Relaxed surfaces of OsP8F24Pt (R3m)

Miller indices refer to the conventional cell with roughly a = 11.9 Å, c = 13.4 Å. A slab's termination, or an adsorbate's site, needn't be the most stable one. Unless it was free, the lattice is the bulk crystal's, which may come from another functional.

A (0001) slab (72 F, 3 Os, 24 P and 3 Pt atoms), relaxed in r2SCAN+rVV10 with the first 57 atoms held:
102
Lattice="11.5895 0 0 5.7948 10.0368 0 0 0 29.4913" pbc="T T F"
F 9.999 4.414 11.58
F 13.18 4.414 11.58
F 8.822 6.452 11.58
F 14.357 6.452 11.58
F 10.413 9.208 11.58
F 12.766 9.208 11.58
P 9.786 5.65 12.5
P 13.393 5.65 12.5
P 11.59 8.774 12.5
P 5.795 3.346 12.757
Pt 11.59 6.691 13.299
F 4.627 2.671 13.521
F 6.963 2.671 13.521
F 5.795 4.694 13.521
F 8.724 5.037 13.458
F 14.455 5.037 13.458
F 11.59 10 13.458
F 10.434 2.913 13.974
F 12.745 2.913 13.974
F 7.74 7.58 13.974
F 15.439 7.58 13.974
F 8.895 9.581 13.974
F 14.284 9.581 13.974
P 11.59 2.227 14.786
P 7.724 8.923 14.786
P 15.455 8.923 14.786
Os 0 0 15.009
P 11.59 6.691 15.493
F 4.204 1.068 15.97
F 7.386 1.068 15.97
F 3.027 3.107 15.97
F 8.562 3.107 15.97
F 11.59 3.189 16.01
F 4.618 5.862 15.97
F 6.972 5.862 15.97
F 8.557 8.442 16.01
F 14.622 8.442 16.01
F 10.421 6.017 16.296
F 12.758 6.017 16.296
F 11.59 8.04 16.296
P 3.991 2.304 16.89
P 7.598 2.304 16.89
P 5.795 5.428 16.89
P 0 0 17.147
Pt 5.795 3.346 17.689
F 2.93 1.691 17.848
F 8.66 1.691 17.848
F 5.795 6.654 17.848
F 11.59 1.349 17.911
F 6.963 9.362 17.911
F 16.216 9.362 17.911
F 9.644 4.234 18.364
F 13.535 4.234 18.364
F 8.489 6.235 18.364
F 14.69 6.235 18.364
F 10.434 9.604 18.364
F 12.745 9.604 18.364
F 10.416 2.53 7.127
F 12.763 2.53 7.127
F 7.399 7.756 7.127
F 15.78 7.756 7.127
F 8.573 9.788 7.127
F 14.607 9.788 7.127
P 11.59 2.088 8.05
P 7.603 8.993 8.05
P 15.576 8.993 8.05
Pt 0 0 8.843
F 11.59 3.3 9.02
F 8.653 8.387 9.02
F 14.526 8.387 9.02
F 3.874 0.907 9.546
F 7.715 0.907 9.546
F 2.723 2.902 9.546
F 8.867 2.902 9.546
F 4.643 6.228 9.546
F 6.946 6.228 9.546
P 3.869 2.234 10.386
P 7.72 2.234 10.386
P 5.795 5.569 10.386
Os 5.795 3.346 10.622
P 0 0 11.044
F 3.016 1.741 11.586
F 8.574 1.741 11.586
F 5.795 6.555 11.586
F 11.59 1.35 11.842
F 6.964 9.362 11.842
F 16.215 9.362 11.842
P 9.663 5.579 19.171
P 13.516 5.579 19.171
P 11.59 8.916 19.171
Os 11.59 6.691 19.387
P 5.795 3.346 19.907
F 8.834 5.1 20.397
F 14.345 5.1 20.397
F 11.59 9.873 20.397
F 4.618 2.666 20.669
F 6.972 2.666 20.669
F 5.795 4.705 20.669
P 11.59 6.691 21.523
F 10.422 6.017 22.285
F 12.757 6.017 22.285
F 11.59 8.04 22.285

A (11-23) slab (96 F, 4 Os, 32 P and 4 Pt atoms), relaxed in r2SCAN+rVV10 with the first 92 atoms held:
136
Lattice="8.0027 0 0 0.3892 18.2353 0 0 0 32.301" pbc="T T F"
Os 7.011 7.822 11.595
F 2.133 10.98 11.65
P 4.479 1.622 11.98
P 4.579 13.771 12.005
F 1.98 4.593 12.089
F 6.129 13.732 12.127
F 0.487 0.278 12.396
F 6.227 4.672 12.393
F 4.356 0.194 12.62
F 4.389 9.531 12.641
P 5.957 9.533 12.581
F 0.487 2.48 13.094
P 1.967 11.534 13.094
F 0.429 11.764 13.071
F 1.728 7.313 13.203
F 4.356 2.421 13.326
P 0.181 7.282 13.299
F 2.133 16.257 13.321
F 6.062 16.101 13.571
Pt 3.276 13.224 13.731
P 0.359 1.061 13.751
F 8.039 5.864 13.908
F 1.98 10.178 13.858
F 0.429 14.797 14.032
F 6.227 9.938 14.06
F 1.835 0.911 14.224
F 4.048 5.766 14.188
P 1.967 14.973 14.183
F 8.039 8.091 14.613
F 4.048 8.01 14.899
P 5.957 16.904 14.916
F 4.389 16.871 14.966
Os 6.622 0.635 15.094
F 1.744 3.793 15.149
F 5.673 3.777 15.443
F 6.047 12.691 15.414
P 4.19 6.584 15.504
P 4.479 12.67 15.479
F 5.74 6.545 15.627
F 1.98 15.641 15.588
F 0.487 11.327 15.896
F 6.227 15.721 15.892
F 4 2.344 16.141
P 5.568 2.346 16.08
F 4.356 11.242 16.12
P 1.578 4.347 16.593
F 8.042 4.578 16.57
F 0.487 13.529 16.593
F 1.339 0.126 16.702
P 7.795 0.096 16.798
F 1.744 9.07 16.82
F 4.356 13.469 16.825
F 5.673 8.914 17.07
Pt 2.887 6.037 17.23
P 0.359 12.109 17.25
F 1.591 2.992 17.357
F 8.039 16.913 17.407
F 8.042 7.611 17.531
F 5.838 2.752 17.56
P 1.578 7.786 17.682
F 1.835 11.96 17.723
F 4.048 16.815 17.688
F 7.65 0.905 18.113
F 3.658 0.823 18.398
P 5.568 9.717 18.415
F 4 9.684 18.465
Os 6.622 11.684 18.593
F 1.744 14.842 18.648
F 5.658 5.504 18.913
F 5.673 14.825 18.942
P 4.09 5.484 18.979
P 4.19 17.633 19.003
F 1.591 8.455 19.087
F 5.74 17.594 19.126
F 0.098 4.14 19.395
F 5.838 8.534 19.391
F 3.967 4.056 19.619
F 4 13.393 19.64
P 5.568 13.395 19.58
F 8.1 6.342 20.092
P 1.578 15.396 20.092
F 8.042 15.626 20.07
F 1.339 11.175 20.201
F 1.355 1.884 20.32
F 3.967 6.283 20.324
P 7.795 11.144 20.297
F 5.283 1.728 20.569
P 7.972 4.923 20.749
Pt 2.887 17.086 20.729
F 1.591 14.04 20.856
F 5.838 13.8 21.059
F 1.446 4.773 21.222
F 4.486 1.786 7.22
F 4.542 4.05 7.844
F 2.555 18.134 8.155
P 4.61 2.648 8.512
F 6.151 2.547 8.696
F 0.824 7.475 8.869
P 1.983 0.451 9.6
F 0.437 0.617 9.575
F 0.838 9.674 9.565
F 2.112 5.192 9.817
F 6.055 5.069 10.069
Pt 3.27 2.164 10.228
P 0.734 8.257 10.224
F 2.46 17.336 10.364
F 0.422 3.731 10.544
P 1.961 3.911 10.69
F 2.211 8.104 10.681
F 4.434 12.958 10.683
P 5.964 5.859 11.425
F 4.433 15.195 11.391
F 4.394 5.846 11.459
F 6.046 1.642 11.904
F 6.053 10.955 11.924
F 7.641 9.726 20.898
F 7.654 0.407 20.998
P 1.19 0.586 21.175
F 7.638 11.95 21.608
P 5.277 2.658 21.843
F 3.747 2.503 22.151
Os 6.319 4.61 22.226
F 5.739 16.635 22.249
P 4.195 16.591 22.455
F 1.165 1.253 22.581
F 5.793 1.581 22.848
F 3.232 5.389 23.017
F 4.1 15.195 23.138
F 4.729 7.17 23.214
P 4.724 5.622 23.382
F 4.118 17.47 23.738
P 7.722 4.99 23.821
F 0.915 3.995 23.869
F 0.542 6.297 24.068
F 4.587 5.559 24.928
F 7.217 4.795 25.28

A (21-31) slab (96 F, 4 Os, 32 P and 4 Pt atoms), relaxed in r2SCAN+rVV10 with the first 88 atoms held:
136
Lattice="8.0027 0 0 -1.1676 17.5042 0 0 0 33.2215" pbc="T T F"
F 4.048 9.556 11.836
P 2.356 0.746 11.904
Os 7.011 6.247 11.923
P 1.578 12.331 12.146
F 0.876 3.54 12.197
F 4.745 3.761 12.288
F 0.039 12.174 12.316
F 1.355 16.79 12.413
F 5.283 17.083 12.439
F 1.728 7.839 12.481
P 0.181 7.934 12.514
F 2.369 1.468 13.282
P 4.19 10.117 13.28
F 5.74 10.238 13.323
F 6.616 1.663 13.528
F 0.098 14.696 13.662
F 3.967 14.925 13.729
F 4.778 0.232 13.892
P 6.347 0.172 13.888
P 5.957 6.009 13.883
F 4.389 6.058 13.917
Pt 2.887 11.825 13.879
F 0.037 8.499 13.951
F 4.048 8.777 14.057
F 2.133 4.395 14.481
F 5.658 13.491 14.464
P 4.09 13.556 14.487
F 6.062 4.64 14.644
F 6.227 6.948 15.095
P -0.03 15.309 15.102
F 1.98 6.642 15.166
F 0.039 11.121 15.318
F 1.446 15.777 15.266
F 0.426 2.159 15.391
F 4.437 2.442 15.481
P 1.578 11.137 15.549
Os 6.233 16.638 15.568
P 1.967 5.217 15.791
F 0.098 13.931 15.842
F 3.967 14.152 15.934
F 0.429 5.061 15.961
F 2.117 0.725 16.126
F 1.744 9.676 16.059
F 5.673 9.97 16.084
P 0.57 0.82 16.16
P 4.579 3.003 16.925
F 1.591 11.858 16.927
F 6.129 3.124 16.968
F 5.838 12.054 17.174
F 0.487 7.582 17.308
F 4.356 7.812 17.375
Pt 3.276 4.711 17.525
F 4 10.623 17.537
P 5.568 10.563 17.534
P 5.179 16.399 17.528
F 0.426 1.386 17.596
F 3.611 16.449 17.563
F 4.437 1.663 17.702
P 4.479 6.442 18.132
F 6.047 6.378 18.109
F 1.355 14.786 18.126
F 5.283 15.031 18.289
P 0.359 8.195 18.747
F 5.449 17.339 18.741
F 1.202 17.032 18.811
F 1.835 8.663 18.911
F 0.429 4.007 18.964
F -0.353 12.55 19.037
F 3.658 12.833 19.127
P 1.967 4.023 19.195
Os 6.622 9.524 19.213
P 1.189 15.608 19.436
F 0.487 6.817 19.488
F 4.356 7.038 19.579
F -0.35 15.451 19.607
F 2.133 2.563 19.704
F 6.062 2.856 19.729
F 1.339 11.116 19.772
P -0.208 11.211 19.805
F 1.98 4.745 20.573
P 3.8 13.394 20.571
F 5.351 13.515 20.613
F 6.227 4.94 20.819
F 0.876 0.468 20.953
F 4.745 0.698 21.02
F 4 9.335 21.208
P 5.568 9.286 21.174
Pt 2.497 15.102 21.17
F 2.521 1.075 7.199
F 2.48 3.338 7.835
F 3.658 16.676 8.166
P 2.377 1.934 8.49
F 0.831 1.848 8.638
F 6.22 6.832 8.754
P 3.815 17.228 9.614
F 5.359 17.406 9.616
F 0.957 4.357 10.028
F 6.163 8.826 9.991
F 4.908 4.48 10.076
Pt 3.673 1.421 10.235
F 4.413 7.244 10.151
P 5.975 7.301 10.228
F 3.729 15.873 10.373
F 1.745 11.516 10.83
F 6.473 2.97 10.912
P 4.914 3.12 10.866
P 0.762 4.933 11.48
F 1.615 13.755 11.523
F 0.819 0.726 11.669
F 2.232 5.401 11.699
F 0.049 9.275 11.746
F 4.365 3.563 21.147
P 5.933 3.447 21.179
F -0.343 11.782 21.241
F 3.667 12.058 21.356
P 3.546 16.9 21.889
F 5.702 7.941 21.964
P 0.796 1.203 22.345
F 2.185 1.91 22.341
F 5.084 16.963 22.262
F 5.844 10.256 22.356
F 0.257 5.267 22.596
F -0.35 14.469 22.686
Os 6.956 2.348 22.831
P 1.195 14.408 22.854
F 4.197 0.049 23.208
F 0.069 17.445 23.178
F 1.318 12.932 23.326
P -0.074 4.104 23.558
F 1.314 3.946 24.225
F 1.311 15.098 24.24
F 7.236 4.935 24.67
P 6.073 1.95 24.85
F 5.928 0.465 25.319
F 4.635 2.406 25.267
F 6.817 2.521 26.099

A (10-11) slab (48 F, 2 Os, 16 P and 2 Pt atoms), relaxed in r2SCAN+rVV10 with the first 34 atoms held:
68
Lattice="8.0027 0 0 -0.3892 7.9933 0 0 0 32.0571" pbc="T T F"
P 5.957 0.649 12.72
P 0.359 5.982 12.72
F 4.389 0.701 12.75
F 1.98 2.079 12.771
F 0.487 4.418 12.75
F 4.356 4.573 12.933
F 6.227 2.14 13.079
F 1.835 6.324 13.079
Os 6.622 6.952 13.741
F 1.728 0.121 14.964
P 0.181 0.19 15.037
F 0.037 1.732 14.964
F 4.048 1.943 15.173
F 1.744 4.137 15.173
F 5.673 4.281 15.43
P 5.568 5.846 15.377
F 4 5.874 15.43
F 0.037 0.038 16.573
P 4.19 1.784 16.714
P 1.578 4.271 16.714
F 4.048 0.237 16.794
F 5.74 1.872 16.807
F 0.039 4.054 16.794
F 1.591 5.824 16.807
F 5.838 6.129 16.884
Pt 2.887 3.031 18.026
F 1.744 0.124 18.986
F 0.039 1.748 18.986
F 5.673 0.374 19.142
F 0.098 5.684 19.142
P 1.578 1.657 19.198
F 5.658 4.247 19.306
F 3.967 5.858 19.306
P 4.09 4.294 19.356
F 4.447 2.394 7.174
F 2.175 4.558 7.174
P 4.597 2.219 8.714
P 1.993 4.699 8.714
F 4.521 0.667 8.764
F 6.14 2.388 8.805
F 0.446 4.548 8.764
F 2.086 6.248 8.805
Pt 3.274 3.437 10.036
F 2.132 0.534 10.999
F 0.429 2.155 10.999
F 6.058 0.789 11.157
P 1.967 2.066 11.217
F 0.493 6.089 11.157
F 6.042 4.651 11.316
F 4.352 6.261 11.316
P 4.474 4.697 11.375
P 5.622 0.298 20.712
P 0.024 5.63 20.712
F 4.058 0.435 20.802
F 1.591 1.67 20.752
F 0.237 4.074 20.802
F 3.957 4.155 20.91
F 5.96 1.789 21.012
F 1.497 6.04 21.012
Os 6.272 6.585 21.704
F 7.684 1.364 22.94
F 0.988 7.741 22.94
P 7.447 7.818 23
P 5.197 5.456 23.334
F 5.318 3.897 23.411
F 3.633 5.501 23.411
F 7.287 7.65 24.531
F 5.494 5.768 24.827

A (01-11) slab (120 F, 5 Os, 40 P and 5 Pt atoms), relaxed in r2SCAN+rVV10 with the first 104 atoms held:
170
Lattice="11.5895 0 0 -5.7948 16.5584 0 0 0 31.3994" pbc="T T F"
P 5.795 5.254 12.024
F 2.768 6.729 12.042
F 8.822 6.729 12.042
P 3.866 10.776 12.02
P 7.724 10.776 12.02
F 5.795 14.755 11.956
F 1.177 0.852 12.512
F 10.413 0.852 12.512
F 4.627 1.205 12.586
F 6.963 1.205 12.586
F 3.85 9.317 12.596
F 7.74 9.317 12.596
P 5.795 13.33 12.566
Pt 0 8.241 12.894
F 0 2.826 13.02
F -3.033 11.459 13.145
F 3.033 11.459 13.145
P -1.804 6.975 13.238
P 1.804 6.975 13.238
P 0 1.321 13.415
F 0 11.442 13.638
F -4.627 13.529 13.566
F 4.627 13.529 13.566
F -1.155 14.035 13.648
F 1.155 14.035 13.648
F 2.695 2.982 13.666
F 8.895 2.982 13.666
F -1.591 5.493 13.664
F 1.591 5.493 13.664
Os 5.795 4.082 13.931
P 0 9.986 14.224
F 2.865 7.365 14.306
F 8.724 7.365 14.306
F 5.795 7.208 14.617
P 3.866 3.229 14.681
P 7.724 3.229 14.681
P 0 14.265 14.685
F -3.027 15.74 14.703
F 3.027 15.74 14.703
F 0 15.822 14.662
P 5.795 5.782 15.227
F 4.618 9.863 15.173
F 6.972 9.863 15.173
F -1.168 10.216 15.247
F 1.168 10.216 15.247
F 3.85 1.769 15.257
F 7.74 1.769 15.257
Pt 0 0.694 15.555
F 5.795 11.837 15.681
F 3.033 3.911 15.806
F 8.557 3.911 15.806
P -3.991 15.986 15.899
P 3.991 15.986 15.899
P 5.795 10.332 16.076
F 4.627 5.981 16.227
F 6.963 5.981 16.227
F 0 3.895 16.299
F -1.155 6.488 16.308
F 1.155 6.488 16.308
F -3.1 11.993 16.327
F 3.1 11.993 16.327
F -4.204 14.504 16.325
F 4.204 14.504 16.325
Os 0 13.093 16.592
P 0 2.439 16.885
F -2.93 16.376 16.967
F 2.93 16.376 16.967
P 0 6.718 17.346
F 0 8.275 17.323
P -1.929 12.24 17.342
P 1.929 12.24 17.342
F 0 16.219 17.278
F 3.027 8.193 17.364
F 8.562 8.193 17.364
F 4.618 2.315 17.834
F 6.972 2.315 17.834
F 1.168 2.669 17.908
F 10.421 2.669 17.908
F -1.945 10.78 17.918
F 1.945 10.78 17.918
P 0 14.793 17.888
Pt 5.795 9.705 18.216
F 5.795 4.289 18.342
F -2.762 12.922 18.467
F 2.762 12.922 18.467
P 3.991 8.438 18.56
P 7.598 8.438 18.56
P 5.795 2.784 18.737
F -1.168 14.992 18.887
F 1.168 14.992 18.887
F 3.1 4.445 18.988
F 8.489 4.445 18.988
F 4.204 6.957 18.986
F 7.386 6.957 18.986
F 5.795 12.906 18.96
F -4.64 15.499 18.969
F 4.64 15.499 18.969
Os 0 5.546 19.253
P 5.795 11.45 19.546
F -2.93 8.829 19.628
F 2.93 8.829 19.628
F 0 0.727 19.984
P 1.929 4.693 20.003
P 9.661 4.693 20.003
F -1.177 16.077 7.176
F 1.177 16.077 7.176
F 5.795 1.456 7.812
P 0 16.488 8.106
F 4.641 12.515 8.318
F 6.949 12.515 8.318
P 5.795 12.777 9.344
F 5.795 14.329 9.307
F -2.788 14.345 9.37
F 2.788 14.345 9.37
F -1.173 8.372 9.839
F 1.173 8.372 9.839
Pt 0 15.8 10.225
F 0 10.352 10.346
P -1.821 14.566 10.571
P 1.821 14.566 10.571
P 0 8.85 10.745
F 5.795 2.428 10.978
F 4.64 5.028 10.987
F 6.949 5.028 10.987
F -2.707 10.518 10.993
F 2.707 10.518 10.993
F -1.667 13.082 11.008
F 1.667 13.082 11.008
Os 5.795 11.628 11.272
P 5.795 0.977 11.571
F -2.88 15.013 11.619
F 2.88 15.013 11.619
F 5.795 6.811 12.013
F 0 8.675 19.922
P 5.795 15.728 20.016
F 2.993 0.66 20.115
F 8.597 0.66 20.115
P 0 7.255 20.54
F 1.954 3.25 20.619
F 9.636 3.25 20.619
F 4.628 11.666 20.568
F 6.961 11.666 20.568
Pt 5.795 2.175 20.87
F 2.759 5.403 21.111
F 8.83 5.403 21.111
P 4.012 0.911 21.266
P 7.577 0.911 21.266
F 5.795 5.397 21.455
F -1.167 7.449 21.538
F 1.167 7.449 21.538
F -2.719 13.383 21.648
F 2.719 13.383 21.648
F -1.55 15.985 21.678
F 1.55 15.985 21.678
Os 5.795 14.554 21.908
P 5.795 3.998 22.143
F 2.996 1.282 22.388
F 8.594 1.282 22.388
F 0 1.131 22.572
P -3.858 13.706 22.674
P 3.858 13.706 22.674
F 4.62 4.238 23.136
F 6.97 4.238 23.136
P 5.795 16.268 23.187
F -3.839 12.3 23.367
F 3.839 12.3 23.367
F -3.005 14.466 23.728
F 3.005 14.466 23.728
F -4.63 16.464 24.189
F 4.63 16.464 24.189
